Relaxed surfaces of CdAl12Sn5O24 (P1)

Miller indices refer to the conventional cell with roughly a = 9.0 Å, b = 8.4 Å, c = 9.4 Å, alpha = 90.0°, beta = 122.0°, gamma = 90.0°. A slab's termination, or an adsorbate's site, needn't be the most stable one. Unless it was free, the lattice is the bulk crystal's, which may come from another functional.

A (20-1) slab (36 Al, 3 Cd, 72 O and 15 Sn atoms), relaxed in r2SCAN with the first 42 atoms held:
126
Lattice="8.3828 0 0 -0.0566 16.5412 0 0 0 26.5472" pbc="T T F"
Al 6.667 14.938 11.643
Al 6.718 3.915 11.717
Al 1.649 3.966 11.674
Cd 1.92 9.315 11.684
Al 6.594 9.404 11.711
O 2.706 11.318 11.692
Al 1.613 14.988 11.72
O 2.601 16.45 11.664
O 2.627 5.428 11.831
O 5.727 5.359 11.81
O 5.613 10.889 11.844
O 5.709 16.383 11.802
O 0 4.323 12.245
O 8.317 15.335 12.21
O 8.18 9.913 12.394
O 2.197 2.664 12.623
O 6.261 2.605 12.702
O 6.05 8.09 12.668
O 6.178 13.637 12.676
Al 2.579 1.027 13.027
O 2.148 13.898 12.963
Al 5.818 0.981 13.12
Al 5.679 12.074 13.14
Al 2.604 12.259 13.134
Al 5.852 6.468 13.192
Al 2.64 6.353 13.344
O 2.348 8.063 13.268
O 4.172 1.231 13.842
Al 8.328 10.867 13.753
O 4.278 6.542 14.002
O 4.148 12.318 13.993
O 1.472 0.261 14.142
O 1.424 11.52 14.35
Sn -0.053 15.358 14.333
Sn -0.013 4.175 14.403
O 6.954 5.824 14.417
O 6.866 11.486 14.412
O 6.838 0.388 14.463
O 1.581 5.645 14.57
Sn 4.038 8.626 14.591
Sn 4.247 3.201 14.689
Sn 4.178 14.256 14.904
O 2.525 8.746 7.11
O 2.261 14.091 7.333
O 1.432 3.748 7.484
Cd 1.791 1.658 7.597
O 6.345 10.286 7.556
Al 6.654 11.923 7.574
O 5.6 13.21 7.643
O 5.274 2.313 7.733
Al 6.874 6.393 7.671
Al 1.588 12.611 7.676
Al 6.505 1.142 7.831
O 6.915 4.693 7.841
O 6.26 16.038 7.756
O -0.01 7.154 7.929
O 8.277 12.456 7.939
O 5.612 7.444 7.975
Al 1.699 7.536 7.962
O 8.015 1.908 8.073
Al 2.726 9.719 8.514
O 2.393 11.396 8.502
Al 5.76 9.068 8.628
Al 5.74 14.639 8.606
O 2.476 0.164 8.73
Al 8.301 3.536 8.729
Al 5.62 3.682 8.714
Al 2.449 4.486 8.707
O 2.418 6.191 8.7
Al 2.576 14.988 8.767
O 4.136 4.393 9.284
O 4.262 9.706 9.391
O 1.55 8.692 9.519
O 4.223 15.034 9.461
O 1.31 3.819 9.925
O 6.876 3.507 9.968
O 6.897 8.929 10.03
O 6.88 14.324 9.98
O 1.525 14.248 10.069
Sn 4.139 0.525 10.246
Sn 8.341 7.405 10.215
Sn 8.312 12.816 10.223
Sn 4.245 11.726 10.299
Sn 4.154 6.272 10.501
O 5.776 7.905 16.03
O 2.78 2.739 16.075
Al 6.717 6.417 16.117
O 2.576 7.891 16.077
O 2.643 13.555 16.113
Cd 1.799 0.834 16.205
Al 6.545 0.869 16.161
O 5.645 2.395 16.237
Al 1.633 6.393 16.199
Al 6.642 11.864 16.174
O 5.694 13.349 16.259
Al 1.62 12.117 16.494
O 8.359 6.486 16.744
O 8.278 11.899 16.733
O 8.099 1.117 16.946
O 2.612 10.743 16.962
O 5.783 5.242 17.073
O 5.819 10.639 17.11
O 5.647 16.17 17.116
O 2.52 5.349 17.312
Al 2.472 9.016 17.441
Al 5.745 8.873 17.499
Al 5.726 3.536 17.611
Al 2.651 3.591 17.605
Al 5.876 14.46 17.647
O 2.444 16.035 17.72
Al 2.671 14.296 17.761
Al 8.319 2.267 18.211
O 4.095 9.044 18.187
O 1.668 12.989 18.287
O 4.192 3.722 18.449
Sn 4.155 11.156 18.442
O 1.508 2.715 18.528
Sn 4.261 5.908 18.534
O 1.191 8.632 18.458
O 7.245 14.044 18.549
O 4.294 14.442 18.496
Sn 4.235 0.084 18.718
O 6.932 3.039 18.707
O 6.689 8.077 18.651
Sn 0.012 7.119 19.038
Sn 8.207 12.363 19.027

A (010) slab (24 Al, 2 Cd, 48 O and 10 Sn atoms), relaxed in r2SCAN with the first 40 atoms held:
84
Lattice="8.9229 0 0 -3.9554 8.2551 0 0 0 29.794" pbc="T T F"
O 2.297 2.251 11.52
Al 3.849 1.355 11.587
Al -0.49 4.104 11.586
Cd 4.16 7.02 11.875
O 5.157 2.368 12.117
O 0.537 5.347 12.128
O -3.105 8.175 12.297
Al 1.041 6.958 12.504
Al 1.032 1.622 12.583
O -0.422 2.638 12.568
Al 5.428 3.995 12.568
O -0.251 8.158 12.58
O 4.046 5.023 12.668
Sn -1.817 7.538 13.987
Sn 7.075 1.899 14.146
O 6.284 3.889 14.111
O 1.844 6.709 14.096
O 1.679 1.399 14.221
Sn 2.568 4.692 14.178
Al 5.45 4.19 15.642
O 4.228 5.452 15.573
O -0.435 2.718 15.668
Al 1.141 7.009 15.742
O -0.105 8.226 15.687
Al 0.877 1.527 15.796
O -3.701 8.197 16
O 4.892 2.66 16.147
O 0.625 5.415 16.191
Al 4.188 6.946 16.549
Al 3.781 1.426 16.641
Al -0.438 4.169 16.655
O -2.166 4.703 16.825
O 2.519 7.521 16.759
O 2.141 2.099 16.894
O 4.84 6.401 18.135
Sn 6.442 0.848 18.302
O 4.325 1.001 18.292
O 0.066 3.735 18.32
Sn 2.229 3.75 18.304
Al 6.138 5.366 18.286
O 4.272 5.439 7.135
O -0.479 2.692 7.299
O -0.162 8.117 7.383
Al 5.219 4.124 7.507
O 4.81 2.531 7.639
O -3.706 8.113 7.613
Al 0.593 1.47 7.724
Al 0.962 6.947 7.79
O 0.546 5.336 7.885
Al 4.175 6.863 8.115
Al 3.713 1.339 8.236
Al -0.508 4.067 8.29
O 2.508 7.451 8.381
O 2.079 2.022 8.453
O 6.673 4.592 8.481
O 4.808 6.364 9.742
Sn 6.436 0.848 9.945
O 4.311 0.996 9.895
Sn 2.201 3.705 9.92
Al 6.147 5.394 9.93
O 0.051 3.657 9.952
O -2.227 4.665 11.381
O 2.185 7.635 11.352
O 2.184 7.551 19.563
O 6.685 4.616 19.735
O 2.308 2.205 19.816
Al 3.857 1.312 19.989
Al -0.511 4.042 19.99
Cd 4.062 6.963 20.487
O 5.244 2.225 20.612
O 0.624 5.195 20.624
O -0.424 2.494 20.823
Al 1.115 6.9 20.791
O -3.117 8.073 20.809
O -0.221 8.048 20.893
Al 1.078 1.566 20.958
Al 5.473 3.935 21.023
O 4 4.824 21.008
O 2.254 6.72 22.113
Sn 6.948 1.867 22.284
O 6.503 3.802 22.388
Sn 2.371 4.718 22.375
O 1.925 1.508 22.473
Sn -1.751 7.763 22.46

A (100) slab (24 Al, 2 Cd, 48 O and 10 Sn atoms), relaxed in r2SCAN with the first 35 atoms held:
84
Lattice="8.3828 0 0 -0.034 9.6344 0 0 0 29.5096" pbc="T T F"
Al 2.545 8.208 12.196
Sn 4.201 4.404 12.33
Sn 8.352 5.645 12.332
Al 5.784 8.125 12.258
Al 6.718 1.741 12.369
Al 1.649 1.806 12.355
O 6.261 0.124 12.637
O 2.197 0.213 12.594
O 1.438 7.015 12.831
O 0 1.859 13.026
O 4.138 8.013 13.013
O 5.727 2.979 13.12
O 2.627 3.03 13.17
O 6.804 6.979 13.174
Sn 4.214 9.368 14.674
Cd 1.92 6.545 14.835
Sn 8.37 0.73 14.872
Al 2.64 3.151 14.939
Al 5.852 3.323 14.858
Al 6.594 6.611 14.901
O 6.05 5.003 15.142
O 6.954 2.186 15.646
O 4.278 3.014 15.61
O 1.581 1.956 15.698
O 2.348 4.702 15.662
O 8.18 6.747 15.742
O 5.613 7.867 15.705
O 2.706 8.317 15.769
Sn 4.038 4.59 17.095
Al 6.701 1.916 17.399
Al 8.328 6.965 17.388
Al 5.679 8.318 17.403
Al 1.647 1.924 17.49
Al 2.604 8.485 17.483
O 6.212 0.284 17.714
O 4.266 6.965 6
O 6.116 9.222 6.925
Al 5.555 7.574 7.048
Al 3.008 7.287 7.147
Sn 0.125 5.13 7.301
Cd 1.274 9.349 7.382
Al 6.568 0.996 7.734
O 6.881 6.641 7.866
O 5.823 2.468 8.11
O 1.772 6.337 8.06
O 4.271 7.642 8.343
O 8.194 1.032 8.362
O 0.811 3.706 8.8
Al -0.007 2.282 9.598
Al 6.667 6.474 9.647
Al 5.61 3.249 9.661
Sn 4.257 9.083 9.736
O 6.12 4.872 9.906
Al 1.659 6.566 9.869
Al 2.277 3.615 9.972
O 3.971 3.186 10.326
O 8.323 6.612 10.312
O 2.581 7.977 10.439
O 5.752 7.741 10.543
O 1.42 2.204 10.648
O 6.889 2.285 10.604
O 2.251 5.167 10.691
O 2.365 0.434 18.021
O 8.361 1.983 18.038
O 5.679 3.234 18.009
O 2.635 3.282 18.061
O 6.902 7.294 18.243
O 1.378 7.376 18.194
O 4.15 7.982 18.251
Al 2.469 3.633 19.81
Al 5.803 3.587 19.755
O 6.138 5.346 19.843
O 2.169 5.401 19.803
Sn 4.158 6.095 19.955
Al 6.853 6.924 20.046
Al 1.45 6.979 20.019
Sn 8.336 1.249 20.228
Sn 4.155 9.359 20.191
O 4.141 4 20.345
O 6.752 2.443 20.537
O 1.451 2.547 20.572
O 2.906 7.7 20.612
O 5.39 7.655 20.634
O 8.348 7.084 20.75

A (10-2) slab (36 Al, 3 Cd, 72 O and 15 Sn atoms), relaxed in r2SCAN with the first 52 atoms held:
126
Lattice="8.3828 0 0 0.0113 15.297 0 0 0 28.9393" pbc="T T F"
Sn 4.049 5.315 11.537
Sn 4.212 10.083 11.486
Sn 4.236 0.088 11.566
O 2.359 6.744 11.689
O 6.249 2.113 12.014
O 6.062 7.256 12.005
O 6.212 12.331 12.031
O 2.185 2.153 12.104
O 2.181 11.953 12.119
Sn 8.37 15.159 12.557
Sn 8.363 10.046 12.726
Al 6.707 2.335 13.638
Cd 1.932 7.518 13.555
Al 6.605 7.451 13.619
O 8.372 1.675 13.737
Al 1.638 2.347 13.703
O 8.191 6.607 13.731
O 8.351 11.911 13.741
Al 1.647 12.508 13.676
Al 6.701 12.599 13.67
O 1.581 14.298 13.759
Al 8.339 4.955 13.902
O 6.815 9.166 14.036
O 6.954 14.344 13.99
O 6.877 4.077 14.121
O 1.45 9.509 14.081
O 1.435 4.115 14.182
O 4.278 14.356 14.819
O 2.616 1.497 14.904
O 5.716 1.55 14.854
O 5.624 6.611 14.852
O 5.743 11.756 14.854
O 2.635 11.845 14.98
Al 2.64 15.023 14.974
O 4.16 4.038 15.052
O 4.149 9.298 15.074
Al 5.852 15.099 15.149
Al 5.795 10.05 15.207
Al 5.69 4.902 15.255
O 2.717 6.535 15.3
Al 2.557 10.109 15.292
Al 2.616 4.817 15.419
Sn 4.189 2.298 16.301
Sn 4.225 7.6 16.382
Sn 4.038 12.827 16.352
O 2.348 14.257 16.505
O 6.19 4.546 16.846
O 6.238 9.625 16.829
O 6.05 14.768 16.821
O 2.159 4.168 16.934
O 2.174 9.665 16.919
Sn 8.347 7.374 17.372
Sn 0.141 8.273 6.772
O 6.971 9.362 7.402
O 1.56 9.525 7.42
Sn 8.274 2.061 7.821
O 8.128 15.225 7.833
O 1.71 6.765 8.921
Al 6.768 10.103 8.906
Cd 1.614 14.892 8.857
O 0.022 4.337 9.024
Al 1.642 10.168 8.976
O 6.613 11.906 9.087
O 1.505 1.789 9.154
O 1.719 12.006 9.209
Al 1.489 5.148 9.289
Al 6.933 5.136 9.32
O 6.994 6.801 9.313
Al 7.121 15.029 9.302
O 6.895 1.513 9.4
Al 8.333 12.137 9.537
O 8.386 10.332 9.673
O 5.721 4.149 9.974
O 4.304 6.808 10.036
O 8.215 13.787 10.036
O 5.614 14.428 10.037
Al 2.69 7.535 10.115
O 2.687 9.297 10.115
O 5.685 9.335 10.062
O 2.651 4.229 10.162
O 4.151 1.756 10.262
Al 5.859 7.603 10.326
O 4.198 11.819 10.311
Al 5.785 2.45 10.383
Al 2.523 2.464 10.406
Al 5.717 12.699 10.411
O 2.819 14.332 10.48
Al 2.67 12.608 10.597
Sn 8.365 2.126 17.465
Al 6.568 14.826 18.44
O 8.332 3.995 18.506
Al 1.553 4.735 18.466
Al 6.72 4.735 18.468
O 8.349 9.149 18.515
Al 1.631 9.838 18.536
Al 6.676 9.79 18.468
Cd 2.037 14.657 18.525
O 1.452 6.481 18.641
O 8.156 14.044 18.645
O 1.472 1.488 18.779
O 6.806 6.47 18.763
O 6.821 1.248 18.901
Al 8.2 12.39 18.87
O 1.297 11.574 19.026
O 6.764 11.49 19.081
Al 5.388 7.318 19.284
O 5.475 13.994 19.523
Al 5.611 2.231 19.606
Al 2.695 2.323 19.586
O 5.765 3.891 19.631
O 5.673 8.94 19.565
O 3.919 11.291 19.579
O 2.487 4 19.79
O 2.43 8.919 19.797
O 4.024 6.51 19.912
Al 5.334 12.251 19.902
O 4.12 1.545 20.043
Al 2.333 7.208 20.02
Al 2.514 12.093 20.314
O 2.688 13.824 20.381
Sn 3.477 5.094 21.516
O 1.966 6.385 21.485
Sn 3.716 9.881 21.474
O 5.168 12.46 21.615
Sn 4.452 14.362 21.55
O 2.213 11.182 21.716
